Relaxed structures: amorphous As40Te33Se27

A learned potential made each cell by melting and quenching, and DFT then relaxed it at 0 K.

A cell of the glass, with its volume free (40 As, 27 Se and 33 Te atoms), relaxed in r2SCAN+rVV10:
100
Lattice="14.6059 0 0 0 14.6059 0 0 0 14.6059" pbc="T T T"
Te 10.957 9.727 0.3
As 12.862 11.522 0.283
As 6.687 12.758 0.362
As 13.959 2.148 0.538
Te 9.169 1.645 0.618
Te 5.134 2.237 0.863
Se 0.241 10.284 0.863
Te 0.427 6.461 1.068
Se 1.55 1.282 1.161
As 7.446 3.332 1.514
As 0.692 13.678 1.591
Se 8.689 12.664 1.701
As 6.852 9.13 2.104
Te 8.755 7.279 2.346
As 5.014 7.443 2.361
Se 11.625 4.344 2.503
As 12.227 11.868 2.692
As 4.15 14.136 2.789
Te 3.937 3.303 3.13
Te 3.223 9.273 3.094
Te 13.141 14.319 3.056
Te 12.898 8.323 3.195
As 14.27 10.547 3.237
Se 1.672 6.01 3.286
Se 2.184 12.828 3.329
As 7.616 14.154 3.261
As 0.344 4.043 3.744
As 10.632 2.567 3.813
Se 5.702 12.579 3.761
As 12.837 5.19 4.449
Se 5.908 6.745 4.509
Se 4.319 1.191 4.574
Te 8.501 3.824 4.818
Te 9.598 13.526 4.882
Se 9.918 9.172 5.262
As 3.786 6.537 5.677
As 12.253 8.605 5.746
As 3.538 9.015 5.693
Te 1.337 0.69 5.814
As 12.11 3.225 5.809
Te 12.763 11.204 6.036
Te 1.448 3.455 6.067
Te 13.267 0.012 6.216
Te 6.873 10.485 6.542
As 6.644 14.469 6.539
Te 1.146 8.769 6.747
As 0.708 11.365 6.673
As 9.451 10.865 6.954
Se 5.75 3.411 7.146
Te 10.099 4.349 7.068
Te 3.745 12.633 7.126
Te 9.098 0.336 7.292
Se 7.847 6.987 7.488
Te 14.182 5.625 7.717
Se 4.451 6.627 8.021
As 6.21 12.542 8.049
As 5.411 1.259 8.198
As 10.157 7.354 8.162
As 4.072 4.293 8.637
Se 12.519 0.51 8.781
Se 10.041 9.692 8.977
Se 0.464 11.917 9.01
As 11.466 12.982 9.061
Te 13.336 7.759 9.365
As 2.66 12.795 9.549
Te 14.311 3.542 9.566
Se 2.216 0.578 9.85
Se 7.241 1.277 9.772
As 7.105 7.081 9.781
As 7.446 3.684 10.08
Te 4.344 9.689 10.327
Te 7.105 9.65 10.344
Se 9.434 13.311 10.412
As 11.996 4.346 10.559
Te 9.595 6.565 10.609
Se 5.143 4.105 10.832
Te 10.61 2.128 10.884
As 0.338 6.881 11.306
As 12.499 12.631 11.332
Se 12.821 10.282 11.589
As 14.087 14.544 12.008
Te 1.323 9.163 12.102
Te 4.868 13.313 12.112
As 2.883 0.417 12.181
Se 8.639 3.3 12.201
As 3.753 8.195 12.377
As 10.471 10.142 12.357
As 10.354 12.651 12.577
Se 1.329 13.2 12.76
As 0.072 3.204 13.005
As 12.522 4.505 12.99
Se 13.21 6.819 13.016
Te 7.126 0.243 13.357
Se 7.451 11.121 13.351
Te 1.859 4.867 13.893
Se 12.796 0.324 14.026
Te 6.835 5.043 14.169
As 6.554 9.011 14.219
Se 4.199 9.574 14.331
Te 9.177 6.527 14.355

A cell of the glass, with its volume free (40 As, 27 Se and 33 Te atoms), relaxed in r2SCAN+rVV10:
100
Lattice="14.6146 0 0 0 14.6146 0 0 0 14.6146" pbc="T T T"
Se 3.632 12.361 0.066
Te 12.971 4.55 0.185
Se 6.127 5.085 0.172
As 10.237 6.941 0.409
As 8.647 1.841 0.68
As 0.895 5.163 0.851
As 0.953 9.646 0.935
As 6.636 13.456 1.143
As 5.286 7.03 1.298
As 3.378 10.285 1.287
Te 2.304 2.969 1.434
Te 13.582 13.019 1.602
As 2.992 13.832 1.885
Te 7.238 8.585 2.11
Te 10.901 9.868 2.203
Te 8.753 14.389 2.441
Se 5.198 14.437 2.811
Te 8.821 4.891 2.853
Se 0.691 6.142 3.047
As 11.077 6.204 3.069
Te 13.159 2.84 3.371
Te 12.999 11.125 3.534
Te 2.455 11.903 3.609
Se 7.99 11.51 3.678
As 3.327 8.054 3.84
As 5.397 11.293 3.755
Te 5.597 2.968 3.884
As 2.16 4.58 4.168
As 10.22 8.251 4.233
As 9.688 2.973 4.476
Se 5.798 5.421 4.583
Se 5.363 9.03 4.756
Se 1.581 9.212 5.066
Te 0.404 1.361 5.159
Te 11.764 4.439 5.164
As 3.6 6.122 5.438
Te 11.136 13.632 5.469
Te 12.402 8.448 5.702
Se 0.03 12.439 5.862
Se 5.376 12.416 5.876
As 7.811 12.38 5.907
Te 6.539 1.506 6.111
As 0.883 3.783 6.154
Te 2.866 0.209 6.495
As 8.322 3.419 6.52
Se 8.045 10.184 6.882
Te 9.257 6.465 7.091
As 12.598 12.242 7.141
As 1.655 7.96 7.176
Se 2.898 3.525 7.427
As 1.92 12.469 7.471
As 10.21 14.483 7.833
Te 10.252 2.485 8.06
As 11.252 7.949 8.087
Se 3.662 8.839 8.184
Se 0.113 9.487 8.275
As 12.651 14.287 8.521
As 2.085 1.338 8.734
As 4.674 6.691 8.677
Se 12.722 6.246 8.786
Te 6.993 13.638 8.762
As 7.505 11.027 9.11
As 4.431 13.329 9.185
Te 6.578 4.038 9.325
Se 9.891 11.31 9.43
As 8.228 6.118 9.531
Se 1.062 13.362 9.454
Se 1.216 6.145 9.576
Se 6.526 7.811 9.776
Se 4.093 0.969 10.067
As 14.36 7.992 10.182
Se 12.612 12.852 10.504
Te 14.194 3.267 10.818
As 3.284 6.504 10.767
As 10.284 13.173 10.98
Te 4.263 11.705 11.232
Se 3.541 4.114 11.279
Se 10.827 5.402 11.574
Se 1.485 9.384 11.738
Te 10.869 9.403 11.66
Te 7.614 3.281 11.762
As 13.584 0.897 11.94
Te 7.104 0.002 12.107
Se 11.262 1.466 12.18
Te 6.837 11.864 12.343
As 13.048 5.798 12.403
As 1.461 4.043 12.479
As 7.545 5.72 12.926
Te 10.349 11.776 13.216
As 1.992 1.868 13.649
As 0.837 8.118 13.604
As 9.766 4.872 13.693
Te 12.251 8.108 13.759
Te 4.603 8.597 13.843
Te 14.499 11.468 14.077
Se 14.36 1.219 14.224
Se 2.739 6.763 14.231
Te 8.419 8.62 14.201
As 6.438 0.951 14.45
Te 10.52 0.242 14.455

A cell of the glass, with its volume free (40 As, 27 Se and 33 Te atoms), relaxed in r2SCAN+rVV10:
100
Lattice="14.4411 0 0 0 14.4411 0 0 0 14.4411" pbc="T T T"
As 0.184 1.566 0.005
Te 10.873 4.804 0.017
Te 1.47 7.065 0.112
Te 11.757 9.618 0.3
As 10.092 13.063 0.251
As 2.124 10.367 0.358
Se 5.622 5.993 0.468
As 3.682 8.457 0.558
Se 3.788 12.085 0.647
As 9.299 1.85 0.66
As 2.178 13.706 1.454
As 7.753 3.495 1.657
As 8.412 7.364 1.697
As 11.298 2.813 1.776
Te 7.314 9.785 1.766
Te 2.447 3.923 1.995
As 10.873 11.445 1.965
As 8.909 14.287 2.076
As 12.76 13.096 2.168
Se 4.052 0.548 2.307
As 5.2 5.812 2.797
Se 10.499 7.932 2.787
Te 0.189 9.509 3.013
Te 3.752 8.088 3.146
Se 6.779 2.103 3.408
Se 10.23 3.87 3.674
As 1.102 5.533 3.656
Se 7.435 6.369 3.663
As 3.034 2.1 3.829
As 1.776 12.915 3.791
Te 10.943 14.42 3.776
Se 13.738 3.94 3.872
As 13.966 11.837 4.02
As 4.606 11.231 4.116
Te 0.719 0.863 4.189
As 6.706 9.811 4.316
As 11.952 5.507 4.362
As 7.879 11.985 4.488
Se 5.897 13.146 4.996
As 7.042 3.505 5.341
Te 13.891 8.188 5.396
Te 9.569 8.27 5.358
Se 2.402 5.059 5.645
Te 11.212 10.491 5.92
Se 3.616 10.509 6.22
As 2.631 7.413 6.269
Se 5.155 2.542 6.518
Te 8.671 1.815 6.68
Se 5.042 7.107 6.691
Te 12.459 2.052 6.794
Te 11.35 4.85 6.893
Te 12.452 13.446 6.932
Te 8.999 12.008 6.967
As 1.59 13.275 6.97
As 5.606 9.439 7.119
Te 13.714 6.128 7.909
Se 3.24 0.15 8.237
Se 1.052 11.277 8.205
Te 8.862 7.821 8.325
As 6.669 2.234 8.395
As 0.917 0.689 8.477
Se 1.951 7.327 8.649
Te 6.722 13.369 8.553
Se 6.991 4.664 8.698
As 11 9.153 8.997
As 13.411 12.179 9.081
As 3.32 5.37 9.244
As 9.907 0.716 9.268
Se 11.866 2.131 9.26
As 4.494 12.094 9.25
Se 5.094 9.698 9.466
Te 9.273 11.013 9.877
As 9.043 4.51 9.963
Te 1.409 3.804 10.225
Se 0.034 13.917 10.367
Te 12.697 5.931 10.505
Se 4.591 2.076 10.81
As 6.505 7.273 10.838
Te 10.781 13.161 10.903
Te 8.852 2.15 11.213
As 11.47 8.129 11.224
Te 13.779 9.459 11.337
As 5.972 0.184 11.466
Te 4.111 6.173 11.632
Se 4.491 12.71 11.595
As 1.478 7.668 12.009
Te 8.238 5.765 12.159
Te 2.566 10.067 12.175
As 2.848 2.935 12.314
Se 6.358 8.927 12.561
As 12.358 3.477 12.703
Se 1.821 0.819 12.76
As 12.595 11.392 12.927
Te 8.903 9.338 13.195
Se 12.436 1.144 13.426
Te 7.883 12.106 13.587
Se 14.431 3.924 13.923
Te 6.196 0.298 14.09
Se 14.175 12.592 14.082
Te 5.815 3.26 14.363

A cell of the glass, with its volume free (40 As, 27 Se and 33 Te atoms), relaxed in r2SCAN+rVV10:
100
Lattice="14.6135 0 0 0 14.6135 0 0 0 14.6135" pbc="T T T"
Te 4.832 2.036 0.064
As 10.961 9.095 0.247
Se 1.632 6.623 0.519
As 9.835 3.556 0.939
Te 3.858 9.051 0.996
As 5.863 10.774 1.123
As 1.076 10.581 1.444
Te 11.441 11.464 1.366
Se 6.845 13.551 1.382
As 8.97 0.043 1.551
As 3.425 5.358 1.665
Te 8.973 5.896 1.808
As 7.915 2.238 1.889
Se 13.602 0.471 2.127
Se 0.544 3.678 2.059
Se 14.206 8.761 2.272
Se 4.831 7.174 2.509
Te 7.707 9.363 2.471
Se 11.379 3.328 2.759
Se 4.456 11.735 2.876
Te 9.304 11.447 3.287
Te 2.678 1.091 3.414
As 1.584 5.483 3.381
As 12.186 6.549 3.375
Se 5.794 4.343 3.523
As 12.753 10.209 3.489
Te 0.83 12.077 3.533
As 5.662 13.725 3.532
As 0.188 1.923 3.679
Te 11.901 14.229 3.884
As 10.251 5.142 3.989
Se 11.118 8.55 4.12
Te 8.508 2.022 4.419
As 5.903 2.286 4.795
Se 2.458 4.379 5.323
As 13.734 5.867 5.272
Te 7.731 7.216 5.278
As 4.657 5.444 5.415
Se 7.001 12.923 5.441
Te 2.833 13.83 5.402
As 1.471 9.313 5.474
As 13.911 14.017 5.586
As 6.077 10.714 5.824
Se 3.533 8.305 6.324
As 13.541 11.698 6.538
Te 14.068 8.036 6.642
As 12.046 4.758 6.71
Te 8.297 9.545 6.683
Te 5.64 3.652 7.103
Se 1.19 11.025 7.181
Se 13.029 0.921 7.267
As 9.923 13.754 7.254
Te 8.329 5.51 7.451
Te 3.587 0.615 7.792
Se 8.802 1.15 7.921
Te 10.835 6.669 7.999
Se 5.03 11.282 7.98
As 0.824 3.059 8.106
Se 13.368 4.221 8.713
As 3.419 8.251 8.734
As 1.466 14.024 8.744
Se 8.931 12.156 8.804
As 11.766 14.225 8.846
Se 13.014 12.191 8.858
Te 1.546 5.406 9.098
As 5.666 9.286 9.135
Se 4.117 5.992 9.253
As 6.953 13.368 9.538
As 8.437 0.635 10.31
Te 0.667 1.471 10.303
Te 0.311 8.846 10.299
Se 6.594 2.154 10.614
Te 2.242 12.569 10.769
Se 8.065 5.344 11.024
As 3.09 1.971 11.246
Te 12.353 9.287 11.415
As 4.954 10.231 11.363
Te 11.021 3.276 11.601
As 4.038 14.301 11.578
As 8.612 8.615 11.761
Te 6.916 11.976 11.773
As 11.458 5.935 11.869
Te 0.163 5.23 11.992
Se 1.871 8.791 12.271
As 7.578 3.453 12.419
As 2.323 6.414 12.837
As 9.201 6.439 12.856
Te 6.21 8.432 12.86
Te 11.677 14.357 13.11
Se 9.62 10.284 13.22
Te 8.981 0.062 13.53
Te 5.38 4.494 13.522
As 2.368 2.412 13.629
Te 12.535 2.31 13.712
As 13.281 9.077 13.833
Se 3.19 11.557 13.79
As 3.584 13.848 14.046
Se 1.382 0.301 14.127
Te 12.837 5.79 14.105
Te 14.084 11.65 14.206

A cell of the glass, with its volume free (40 As, 27 Se and 33 Te atoms), relaxed in r2SCAN+rVV10:
100
Lattice="14.6187 0 0 0 14.6187 0 0 0 14.6187" pbc="T T T"
As 9.972 0.17 0.227
Te 5.629 1.382 0.346
As 2.131 13.042 0.53
Te 4.446 5.377 0.55
Te 4.712 12.512 0.882
As 12.45 2.204 1.199
As 3.656 2.925 1.23
Te 11.759 13.233 1.337
Te 8.788 3.629 1.595
As 11.026 8.155 1.895
Te 2.316 6.34 2.041
As 8.624 1.058 2.2
Se 13.383 7.47 2.154
As 6.366 8.769 2.189
Se 13.029 4.249 2.329
Se 14.019 0.952 2.517
As 0.54 3.109 2.607
Te 4.05 9.841 2.733
As 14.049 9.678 2.887
Se 7.96 10.466 2.864
Te 1.247 12.442 2.92
Se 9.748 6.681 3.299
Se 4.42 2.798 3.536
Te 2.569 0.253 3.555
Te 11.501 10.162 3.576
As 10.491 13.306 3.78
Se 10.322 1.123 3.909
As 3.472 7.613 4.149
Se 6.265 14.202 4.3
Te 5.832 6.563 4.448
As 3.033 4.447 4.698
As 0.926 3.185 5.042
Se 0.425 9.04 4.978
Te 7.291 3.326 5.275
As 9.75 8.129 5.272
Te 7.166 10.623 5.328
Se 14.377 5.285 5.373
As 7.974 13.078 5.607
As 1.276 11.234 5.69
Te 12.385 13.041 5.685
Te 11.23 3.894 5.94
As 12.041 7.558 6.078
As 5.354 0.448 6.367
Te 2.776 14.382 6.366
Se 3.429 10.572 6.536
As 5.863 4.883 6.794
As 10.65 11.252 6.82
As 9.197 2.466 6.915
Se 3.769 3.716 6.854
Se 8.747 6.676 6.924
As 10.947 5.9 7.623
Te 14.612 5.651 7.916
Te 6.369 13.145 7.876
Te 14.572 1.277 7.971
Te 11.953 9.339 8.011
Te 0.221 11.763 8.035
As 11.949 1.077 8.068
Te 5.924 8.184 8.309
Se 3.49 7.377 8.427
As 2.695 10.998 8.793
As 6.371 3.248 9.037
Se 8.704 3.731 8.951
Te 9.848 12.592 8.962
Te 3.56 13.475 9.337
As 14.207 3.459 9.404
As 12.256 13.636 9.474
Se 11.854 2.994 9.646
Se 3.125 2.408 10.049
Te 5.569 10.229 10.129
Se 6.012 4.8 10.788
As 3.189 6.92 10.765
Te 6.702 0.986 10.964
Se 12.784 6.816 11.049
Se 1.376 8.491 10.974
Se 9.321 9.124 11.114
Te 0.888 13.5 11.369
As 5.318 8.054 11.595
Te 12.179 0.251 11.724
As 3.921 3.901 11.723
As 9.153 6.867 11.842
Te 12.583 10.815 11.826
As 4.285 1.457 12.013
As 2.425 11.458 12.057
Te 8.787 12.539 12.059
Te 8.609 2.402 12.445
As 13.511 4.009 12.547
As 14.464 7.577 12.635
Te 4.781 12.565 12.724
As 10.209 10.487 12.929
As 11.336 6.871 12.991
As 13.473 12.976 13.07
Se 0.689 5.425 13.4
Se 11.385 4.538 13.668
Se 4.455 8.715 13.744
Se 14.114 2.171 13.991
Te 8.006 6.931 14.243
Se 1.47 10.949 14.209
As 7.054 3.516 14.261
As 6.723 9.252 14.348
Se 8.138 13.233 14.456

A cell of the glass, with its volume free (40 As, 27 Se and 33 Te atoms), relaxed in r2SCAN+rVV10:
100
Lattice="14.693 0 0 0 14.693 0 0 0 14.693" pbc="T T T"
Se 9.983 0.606 -0.001
As 12.853 7.987 0.024
As 14.674 13.692 0.051
Te 14.094 5.671 0.212
Se 2.089 9.118 0.539
As 8.424 2.299 0.622
Te 9.178 9.143 0.608
As 10.712 7.028 0.866
Se 6.791 12.185 1.012
As 2.186 13.207 1.24
As 11.918 1.443 1.261
Te 1.953 1.923 1.421
As 4.266 9.183 1.64
Se 2.952 5.913 1.782
As 13.004 11.182 1.898
Te 7.017 1.092 2.512
Te 10.748 3.363 2.524
As 0.662 5.864 2.53
Te 4.807 11.668 2.49
Te 10.813 12.394 2.661
Te 5.41 3.268 2.875
Te 0.144 3.24 2.996
Te 12.422 8.947 3.24
As 11.027 0.42 3.311
Se 6.263 6.867 3.44
As 0.411 8.824 3.409
Te 0.444 11.505 3.517
Se 3.519 8.914 3.942
As 7.269 4.78 4.019
As 3.904 6.512 4
Te 13.354 0.347 4.492
Te 7.906 12.979 4.579
Te 4.04 0.021 4.724
Te 12.692 5.679 4.968
Te 7.526 10.296 5.131
Te 2.021 4.244 5.489
As 11.388 11.477 5.737
As 0.767 7.954 5.756
As 9.886 9.44 5.888
Te 10.14 5.268 5.963
As 4.675 2.132 6.258
As 1.363 1.841 6.425
Se 10.192 2.793 6.483
Se 6.821 4.745 6.451
As 13.143 7.739 6.53
Te 9.762 13.375 6.564
Se 1.148 10.104 6.777
Se 3.981 13.194 6.752
As 6.529 7.069 6.953
Se 4.066 7.314 7.042
As 12.821 0.584 7.082
Te 14.399 13.159 7.179
Se 6.644 1.243 7.276
As 6.268 13.545 7.512
Se 14.219 2.403 7.868
Te 3.347 5.023 7.901
Se 3.094 1.72 8.085
As 11.934 10.859 8.169
Se 9.936 9.467 8.327
Se 5.658 9.927 8.593
Te 14.052 6.61 8.718
As 11.134 2.956 8.757
As 1.789 9.382 9.002
Se 6.944 6.479 9.281
Se 11.252 12.808 9.447
Se 9.885 4.867 9.53
As 7.372 11.387 9.603
As 0.421 13.503 9.658
As 14.183 8.997 9.837
Te 2.361 11.775 9.866
Te 9.658 1.201 10.135
Te 5.933 13.524 10.157
As 5.782 8.309 10.347
Se 5.056 3.782 10.557
As 13.134 12.632 10.964
Te 3.412 7.407 11.07
As 8.805 3.459 11.159
Te 12.982 4.08 11.725
Te 12.906 0.479 11.79
As 3.88 2.131 11.9
Se 11.145 9.482 11.853
Se 0.12 8.209 12.008
Te 7.499 10.133 11.977
As 12.458 7.49 12.316
Se 2.135 3.705 12.533
As 6.241 4.672 12.453
As 0.682 0.312 12.778
Te 9.049 12.317 12.919
Te 4.658 10.736 12.978
Te 10.75 3.821 13.183
Se 7.174 1.393 13.273
Te 4.773 6.727 13.328
Se 0.13 11.634 13.428
Se 9.728 6.219 13.456
As 5.724 13.063 13.671
As 5.292 2.795 13.835
As 0.536 2.535 13.87
As 10.868 10.683 13.935
As 2.319 11.285 14.31
Se 3.824 14.336 14.368
